Relaxed structures: Fm-3m Cu(100) on P21212 Pd7Se4(010)

12 cells of Cu(100) on 2 of Pd7Se4(010), with [010] along [100]; the film is strained by −0.7% and −2.1% in the plane and +1.9% along its normal. The learned potential PET-MAD placed the film on the substrate, for up to three pairs of terminations. DFT then relaxed up to 6 Å on each side of the interface, with the rest of the substrate held and the rest of the film rigid, and the same atoms of each slab alone.

The interface (Cu84Pd42Se24), relaxed in r2SCAN+rVV10:
150
Lattice="0 6.9878 0 -10.6299 0 0 0 0 40.32" pbc="T T F"
Se -9.557 2.273 6.939
Se -4.242 2.273 6.939
Pd -7.953 4.08 7.286
Pd -2.638 4.08 7.286
Se -6.287 5.826 7.543
Se -0.972 5.826 7.543
Pd -7.973 0.608 7.678
Pd -2.658 0.608 7.678
Pd -6.066 2.535 8.5
Pd -0.751 2.535 8.5
Pd -9.896 4.812 8.997
Pd -4.581 4.812 8.997
Se -7.937 3.479 9.805
Se -2.622 3.479 9.805
Se -8.909 6.947 9.858
Se -3.594 6.947 9.858
Pd -6.268 6.966 9.868
Pd -0.953 6.966 9.868
Pd -9.81 2.156 10.711
Pd -4.495 2.156 10.711
Pd -6.178 4.384 11.201
Pd -0.863 4.384 11.201
Se -6.292 1.223 12.104
Se -0.977 1.223 12.104
Pd -7.938 6.382 12.164
Pd -2.623 6.382 12.164
Pd -8.007 2.888 12.658
Pd -2.692 2.888 12.658
Se -9.652 4.716 12.719
Se -4.338 4.716 12.719
Pd -9.768 0.884 13.62
Pd -4.454 0.884 13.62
Pd -6.107 5.668 14.132
Pd -0.792 5.668 14.132
Se -7.975 0 14.986
Se -2.66 0 14.986
Pd -9.691 3.494 14.986
Se -7.065 3.494 14.986
Pd -4.376 3.494 14.986
Se -1.75 3.494 14.986
Pd -6.107 1.32 15.839
Pd -0.792 1.32 15.839
Pd -9.752 6.027 16.329
Pd -4.492 6.126 16.296
Se -4.223 2.19 17.157
Pd -2.847 4.197 17.234
Se -9.745 2.307 17.326
Pd -7.983 4.058 17.323
Pd -2.486 0.479 17.743
Pd -8.024 0.591 17.822
Se -6.281 5.76 17.843
Se -0.885 5.558 17.912
Pd -6.133 2.4 18.516
Pd -1.106 2.835 18.729
Pd -4.676 4.529 19.328
Pd -10.022 6.695 19.562
Se -8.597 4.636 19.67
Se -3.395 6.604 19.869
Se -2.953 3.126 20.507
Pd -6.675 6.205 20.568
Pd -4.891 1.336 20.743
Pd -1.346 5.115 20.713
Pd -1.437 1.019 20.78
Se -8.392 1.149 20.752
Pd -10.101 3.083 20.836
Pd -6.84 3.309 20.869
Cu -6.678 1.308 22.65
Cu -1.379 3.06 22.617
Cu -3.135 4.816 22.647
Cu -4.929 6.526 22.626
Cu -10.248 1.263 22.674
Cu -3.177 1.304 22.725
Cu -4.944 3.12 22.659
Cu -10.247 4.863 22.694
Cu -8.445 6.544 22.663
Cu -8.48 3.108 22.826
Cu -6.68 4.868 22.79
Cu -1.376 6.548 22.81
Cu -8.466 1.309 24.508
Cu -4.931 1.323 24.458
Cu -1.391 1.341 24.481
Cu -10.268 3.07 24.478
Cu -6.68 3.062 24.494
Cu -3.16 3.075 24.477
Cu -4.895 4.823 24.483
Cu -1.394 4.794 24.498
Cu -8.476 4.852 24.511
Cu -10.225 6.565 24.511
Cu -6.685 6.585 24.505
Cu -3.174 6.552 24.487
Cu -10.246 1.331 26.297
Cu -6.689 1.328 26.3
Cu -3.16 1.323 26.287
Cu -8.473 3.077 26.287
Cu -4.921 3.068 26.297
Cu -1.39 3.07 26.302
Cu -10.246 4.811 26.308
Cu -6.686 4.817 26.295
Cu -3.156 4.82 26.313
Cu -8.466 6.566 26.324
Cu -4.925 6.572 26.306
Cu -1.385 6.566 26.29
Cu -8.47 1.325 28.107
Cu -4.926 1.325 28.107
Cu -1.383 1.325 28.107
Cu -10.241 3.072 28.107
Cu -6.698 3.072 28.107
Cu -3.155 3.072 28.107
Cu -8.47 4.819 28.107
Cu -4.926 4.819 28.107
Cu -1.383 4.819 28.107
Cu -10.241 6.566 28.107
Cu -6.698 6.566 28.107
Cu -3.155 6.566 28.107
Cu -10.241 1.326 29.897
Cu -6.698 1.326 29.897
Cu -3.154 1.326 29.897
Cu -8.469 3.073 29.897
Cu -4.926 3.073 29.897
Cu -1.383 3.073 29.897
Cu -10.241 4.82 29.897
Cu -6.698 4.82 29.897
Cu -3.154 4.82 29.897
Cu -8.469 6.567 29.897
Cu -4.926 6.567 29.897
Cu -1.383 6.567 29.897
Cu -8.472 1.325 31.704
Cu -4.929 1.325 31.704
Cu -1.385 1.325 31.704
Cu -10.244 3.072 31.704
Cu -6.7 3.072 31.704
Cu -3.157 3.072 31.704
Cu -8.472 4.819 31.704
Cu -4.929 4.819 31.704
Cu -1.385 4.819 31.704
Cu -10.244 6.566 31.704
Cu -6.7 6.566 31.704
Cu -3.157 6.566 31.704
Cu -10.244 1.324 33.457
Cu -6.7 1.324 33.457
Cu -3.157 1.324 33.457
Cu -8.472 3.071 33.457
Cu -4.929 3.071 33.457
Cu -1.385 3.071 33.457
Cu -10.244 4.818 33.457
Cu -6.7 4.818 33.457
Cu -3.157 4.818 33.457
Cu -8.472 6.565 33.457
Cu -4.929 6.565 33.457
Cu -1.385 6.565 33.457

The strained slab of Fm-3m Cu(100) alone (Cu84), relaxed in r2SCAN+rVV10:
84
Lattice="0 6.9878 0 -10.6299 0 0 0 0 24" pbc="T T F"
Cu -10.239 1.323 6.615
Cu -6.697 1.321 6.615
Cu -3.155 1.322 6.615
Cu -8.468 3.07 6.615
Cu -4.926 3.07 6.615
Cu -1.382 3.068 6.615
Cu -10.241 4.815 6.615
Cu -6.697 4.816 6.615
Cu -3.153 4.816 6.615
Cu -8.469 6.562 6.615
Cu -4.925 6.562 6.615
Cu -1.381 6.564 6.615
Cu -8.468 1.322 8.378
Cu -4.925 1.321 8.378
Cu -1.382 1.323 8.378
Cu -10.24 3.069 8.378
Cu -6.696 3.069 8.378
Cu -3.154 3.069 8.377
Cu -8.469 4.816 8.378
Cu -4.925 4.817 8.378
Cu -1.382 4.816 8.378
Cu -10.24 6.563 8.378
Cu -6.697 6.563 8.378
Cu -3.153 6.563 8.378
Cu -10.239 1.322 10.193
Cu -6.696 1.322 10.193
Cu -3.153 1.322 10.193
Cu -8.468 3.069 10.194
Cu -4.925 3.069 10.193
Cu -1.381 3.069 10.193
Cu -10.239 4.816 10.193
Cu -6.696 4.816 10.193
Cu -3.153 4.816 10.193
Cu -8.468 6.563 10.193
Cu -4.924 6.563 10.193
Cu -1.381 6.563 10.193
Cu -8.467 1.322 12.002
Cu -4.924 1.322 12.002
Cu -1.381 1.322 12.002
Cu -10.239 3.069 12.002
Cu -6.696 3.069 12.002
Cu -3.152 3.069 12.002
Cu -8.467 4.816 12.002
Cu -4.924 4.816 12.002
Cu -1.381 4.816 12.002
Cu -10.239 6.563 12.002
Cu -6.696 6.563 12.002
Cu -3.152 6.563 12.002
Cu -10.239 1.323 13.791
Cu -6.695 1.323 13.791
Cu -3.152 1.323 13.791
Cu -8.467 3.07 13.791
Cu -4.924 3.07 13.791
Cu -1.38 3.07 13.791
Cu -10.239 4.817 13.791
Cu -6.695 4.817 13.791
Cu -3.152 4.817 13.791
Cu -8.467 6.564 13.791
Cu -4.924 6.564 13.791
Cu -1.38 6.564 13.791
Cu -8.47 1.322 15.599
Cu -4.926 1.322 15.599
Cu -1.383 1.322 15.599
Cu -10.241 3.068 15.599
Cu -6.698 3.068 15.599
Cu -3.155 3.068 15.599
Cu -8.47 4.816 15.599
Cu -4.926 4.816 15.599
Cu -1.383 4.816 15.599
Cu -10.241 6.562 15.599
Cu -6.698 6.562 15.599
Cu -3.155 6.562 15.599
Cu -10.241 1.321 17.352
Cu -6.698 1.321 17.352
Cu -3.155 1.321 17.352
Cu -8.47 3.068 17.352
Cu -4.926 3.068 17.352
Cu -1.383 3.068 17.352
Cu -10.241 4.815 17.352
Cu -6.698 4.815 17.352
Cu -3.155 4.815 17.352
Cu -8.47 6.562 17.352
Cu -4.926 6.562 17.352
Cu -1.383 6.562 17.352

The interface (Cu84Pd42Se24), relaxed in r2SCAN+rVV10:
150
Lattice="0 6.9878 0 -10.6299 0 0 0 0 40.32" pbc="T T F"
Pd -10.037 1.115 6.782
Pd -4.722 1.115 6.782
Pd -6.101 5.773 7.232
Pd -0.786 5.773 7.232
Se -8.072 0.121 7.603
Se -2.757 0.121 7.603
Se -7.178 3.69 7.858
Se -1.863 3.69 7.858
Pd -9.871 3.623 8.054
Pd -4.556 3.623 8.054
Pd -6.389 1.47 8.806
Pd -1.075 1.47 8.806
Pd -9.697 6.243 9.209
Pd -4.382 6.243 9.209
Se -9.689 2.231 10.15
Se -4.375 2.231 10.15
Pd -7.97 4.105 10.198
Pd -2.655 4.105 10.198
Se -6.245 5.811 10.744
Se -0.93 5.811 10.744
Pd -7.964 0.619 10.803
Pd -2.649 0.619 10.803
Pd -6.166 2.591 11.691
Pd -0.851 2.591 11.691
Pd -9.838 4.814 12.173
Pd -4.523 4.814 12.173
Se -8.88 0 13.026
Pd -6.254 0 13.026
Se -3.565 0 13.026
Pd -0.939 0 13.026
Se -7.97 3.494 13.026
Se -2.655 3.494 13.026
Pd -9.838 2.174 13.879
Pd -4.523 2.174 13.879
Pd -6.176 4.378 14.391
Pd -0.861 4.378 14.391
Se -6.292 1.223 15.293
Se -0.977 1.223 15.293
Pd -7.938 6.382 15.354
Pd -2.623 6.382 15.354
Pd -8.007 2.888 15.847
Pd -2.692 2.888 15.847
Se -9.652 4.716 15.908
Se -4.338 4.716 15.908
Pd -9.783 0.897 16.808
Pd -4.43 0.863 16.794
Pd -6.124 5.644 17.295
Pd -0.802 5.633 17.329
Se -7.97 0.056 18.123
Pd -4.345 3.439 18.18
Se -1.789 3.44 18.152
Pd -9.681 3.497 18.175
Se -7.018 3.453 18.175
Se -2.654 6.942 18.185
Pd -6.012 1.301 18.979
Pd -0.796 1.322 19.046
Pd -4.463 5.907 19.445
Pd -9.725 6.091 19.475
Pd -8.041 4.154 20.534
Se -9.843 2.466 20.574
Pd -2.637 3.676 20.631
Pd -7.998 0.896 20.773
Se -4.391 1.977 20.766
Pd -2.601 0.205 20.894
Se -6.413 5.93 20.879
Se -0.875 5.409 20.988
Cu -0.732 3.325 22.642
Cu -6.132 1.628 22.686
Cu -9.577 5.112 22.673
Cu -9.576 1.541 22.822
Cu -4.303 3.356 22.782
Cu -2.601 5.103 22.816
Cu -4.353 6.825 22.776
Cu -2.506 1.679 22.876
Cu -7.859 3.313 22.883
Cu -6.081 5.005 22.945
Cu -0.785 6.89 22.861
Cu -7.82 6.777 22.973
Cu -7.837 1.585 24.637
Cu -4.323 1.592 24.608
Cu -0.746 1.623 24.595
Cu -9.651 3.344 24.598
Cu -6.062 3.294 24.641
Cu -2.517 3.364 24.607
Cu -4.299 5.071 24.629
Cu -0.749 5.072 24.592
Cu -9.636 6.811 24.624
Cu -2.559 6.845 24.605
Cu -7.882 5.044 24.663
Cu -6.044 6.844 24.655
Cu -9.624 1.586 26.431
Cu -2.53 1.595 26.416
Cu -7.858 3.32 26.442
Cu -4.291 3.329 26.442
Cu -0.765 3.338 26.438
Cu -9.635 5.077 26.449
Cu -6.075 5.071 26.436
Cu -2.525 5.089 26.425
Cu -7.852 6.82 26.435
Cu -4.296 6.828 26.446
Cu -0.771 6.835 26.416
Cu -6.075 1.584 26.459
Cu -7.849 1.585 28.244
Cu -4.306 1.585 28.244
Cu -0.762 1.585 28.244
Cu -9.621 3.332 28.244
Cu -6.077 3.332 28.244
Cu -2.534 3.332 28.244
Cu -7.849 5.079 28.244
Cu -4.306 5.079 28.244
Cu -0.762 5.079 28.244
Cu -9.621 6.826 28.244
Cu -6.077 6.826 28.244
Cu -2.534 6.826 28.244
Cu -9.62 1.586 30.034
Cu -6.077 1.586 30.034
Cu -2.534 1.586 30.034
Cu -7.849 3.333 30.034
Cu -4.306 3.333 30.034
Cu -0.762 3.333 30.034
Cu -9.62 5.08 30.034
Cu -6.077 5.08 30.034
Cu -2.534 5.08 30.034
Cu -7.849 6.827 30.034
Cu -4.306 6.827 30.034
Cu -0.762 6.827 30.034
Cu -7.851 1.585 31.841
Cu -4.308 1.585 31.841
Cu -0.765 1.585 31.841
Cu -9.623 3.332 31.841
Cu -6.08 3.332 31.841
Cu -2.537 3.332 31.841
Cu -7.851 5.079 31.841
Cu -4.308 5.079 31.841
Cu -0.765 5.079 31.841
Cu -9.623 6.825 31.841
Cu -6.08 6.825 31.841
Cu -2.537 6.825 31.841
Cu -9.623 1.584 33.594
Cu -6.08 1.584 33.594
Cu -2.537 1.584 33.594
Cu -7.852 3.331 33.594
Cu -4.308 3.331 33.594
Cu -0.765 3.331 33.594
Cu -9.623 5.078 33.594
Cu -6.08 5.078 33.594
Cu -2.537 5.078 33.594
Cu -7.852 6.825 33.594
Cu -4.308 6.825 33.594
Cu -0.765 6.825 33.594
